Relaxed surfaces of Ti3GeN2 (P63/mmc)

Miller indices refer to the conventional cell with roughly a = 3.0 Å, c = 18.0 Å. A slab's termination, or an adsorbate's site, needn't be the most stable one. Unless it was free, the lattice is the bulk crystal's, which may come from another functional.

A (10-10) slab with N4Ti2 beyond the crystal's formula (Ge8N20Ti26), relaxed in r2SCAN:
54
Lattice="2.997 0 0 0 17.8942 0 0 0 26.8122" pbc="T T F"
N 0 1.004 7.566
N 0 7.943 7.566
Ge 1.498 4.474 8.183
Ti 1.498 0.044 8.296
Ti 1.498 8.903 8.296
Ti 0 2.333 8.921
Ti 0 6.614 8.921
N 0 10.283 9.121
N 0 16.558 9.121
N 1.498 1.242 9.91
N 1.498 7.705 9.91
Ti 1.498 11.281 9.977
Ti 1.498 15.56 9.977
Ge 0 4.474 10.714
Ge 0 13.421 10.652
Ti 0 0.017 10.848
Ti 0 8.93 10.848
Ti 1.498 2.387 11.64
Ti 1.498 6.561 11.64
N 1.498 10.199 11.667
N 1.498 16.642 11.667
N 0 1.254 12.542
N 0 7.693 12.542
Ti 0 11.386 12.581
Ti 0 15.455 12.581
Ti 1.498 0 13.406
Ge 1.498 4.474 13.392
Ti 1.498 8.947 13.406
Ge 1.498 13.421 13.42
Ti 0 2.439 14.231
Ti 0 6.508 14.231
N 0 10.201 14.271
N 0 16.64 14.271
N 1.498 1.252 15.145
N 1.498 7.695 15.145
Ti 1.498 11.334 15.173
Ti 1.498 15.508 15.173
Ti 0 8.964 15.964
Ti 0 17.877 15.964
Ge 0 13.421 16.098
Ge 0 4.474 16.16
Ti 1.498 2.334 16.835
Ti 1.498 6.613 16.835
N 1.498 10.189 16.903
N 1.498 16.652 16.903
N 0 1.336 17.691
N 0 7.611 17.691
Ti 0 11.28 17.892
Ti 0 15.561 17.892
Ti 1.498 8.991 18.516
Ti 1.498 17.85 18.516
Ge 1.498 13.421 18.63
N 0 9.951 19.246
N 0 16.89 19.246

A (10-10) slab with GeN6Ti beyond the crystal's formula (Ge18N40Ti52), relaxed in r2SCAN:
110
Lattice="5.994 0 0 0 17.8942 0 0 0 26.8122" pbc="T T F"
N -0.001 1.079 7.565
N 2.998 1.079 7.565
N -0.001 7.868 7.565
N 2.998 7.868 7.565
Ge 1.498 4.474 8.2
Ge 4.495 4.474 8.191
Ti 1.498 0.121 8.278
Ti 4.495 0.118 8.285
Ti 1.498 8.827 8.278
Ti 4.495 8.829 8.285
Ge 1.498 13.421 8.473
Ti 2.999 2.376 8.952
Ti 5.992 2.376 8.952
Ti 2.999 6.571 8.952
Ti 5.992 6.571 8.952
N 3.003 10.191 9.109
N 5.988 10.191 9.109
N 3.003 16.65 9.109
N 5.988 16.65 9.109
N 1.498 1.285 9.924
N 4.495 1.283 9.921
N 1.498 7.662 9.924
N 4.495 7.664 9.921
Ti 1.498 11.228 9.868
Ti 4.495 11.215 9.931
Ti 1.498 15.613 9.868
Ti 4.495 15.627 9.931
Ge 3.064 13.421 10.563
Ge 5.927 13.421 10.563
Ge 2.999 4.474 10.758
Ge 5.992 4.474 10.758
Ti 0.002 0.054 10.85
Ti 2.995 0.054 10.85
Ti 0.002 8.893 10.85
Ti 2.995 8.893 10.85
N 4.495 10.178 11.648
N 4.495 16.663 11.648
Ti 1.498 2.402 11.673
Ti 4.495 2.4 11.674
Ti 1.498 6.545 11.673
Ti 4.495 6.548 11.674
N 1.498 10.177 11.662
N 1.498 16.665 11.662
Ti 0.003 11.385 12.529
Ti 2.994 11.385 12.529
Ti 0.003 15.456 12.529
Ti 2.994 15.456 12.529
N 0.004 1.261 12.572
N 2.993 1.261 12.572
N 0.004 7.686 12.572
N 2.993 7.686 12.572
Ge 1.498 13.421 13.339
Ti 1.498 0 13.406
Ti 4.495 0 13.406
Ge 4.495 4.474 13.427
Ti 1.498 8.947 13.406
Ti 4.495 8.947 13.406
Ge 4.495 13.421 13.385
Ge 1.498 4.474 13.473
N 0.004 10.208 14.24
N 2.993 10.208 14.24
N 0.004 16.633 14.24
N 2.993 16.633 14.24
Ti 0.003 2.438 14.283
Ti 2.994 2.438 14.283
Ti 0.003 6.509 14.283
Ti 2.994 6.509 14.283
Ti 1.498 11.349 15.139
Ti 4.495 11.347 15.138
Ti 1.498 15.492 15.139
Ti 4.495 15.495 15.138
N 1.498 1.23 15.15
N 4.495 1.231 15.164
N 1.498 7.718 15.15
N 4.495 7.716 15.164
Ti 0.002 9.001 15.962
Ti 2.995 9.001 15.962
Ti 0.002 17.84 15.962
Ti 2.995 17.84 15.962
Ge 2.999 13.421 16.054
Ge 5.992 13.421 16.054
Ge 3.064 4.474 16.249
Ge 5.927 4.474 16.249
Ti 1.498 2.281 16.944
Ti 4.495 2.267 16.882
Ti 1.498 6.666 16.944
Ti 4.495 6.68 16.882
N 1.498 10.232 16.889
N 4.495 10.23 16.891
N 1.498 16.609 16.889
N 4.495 16.611 16.891
N 3.003 1.244 17.704
N 5.988 1.244 17.704
N 3.003 7.703 17.704
N 5.988 7.703 17.704
Ti 2.999 11.323 17.86
Ti 5.992 11.323 17.86
Ti 2.999 15.518 17.86
Ti 5.992 15.518 17.86
Ge 1.498 4.474 18.339
Ti 1.498 9.068 18.534
Ti 4.495 9.065 18.527
Ti 1.498 17.774 18.534
Ti 4.495 17.776 18.527
Ge 1.498 13.421 18.612
Ge 4.495 13.421 18.621
N -0.001 10.026 19.247
N 2.998 10.026 19.247
N -0.001 16.815 19.247
N 2.998 16.815 19.247
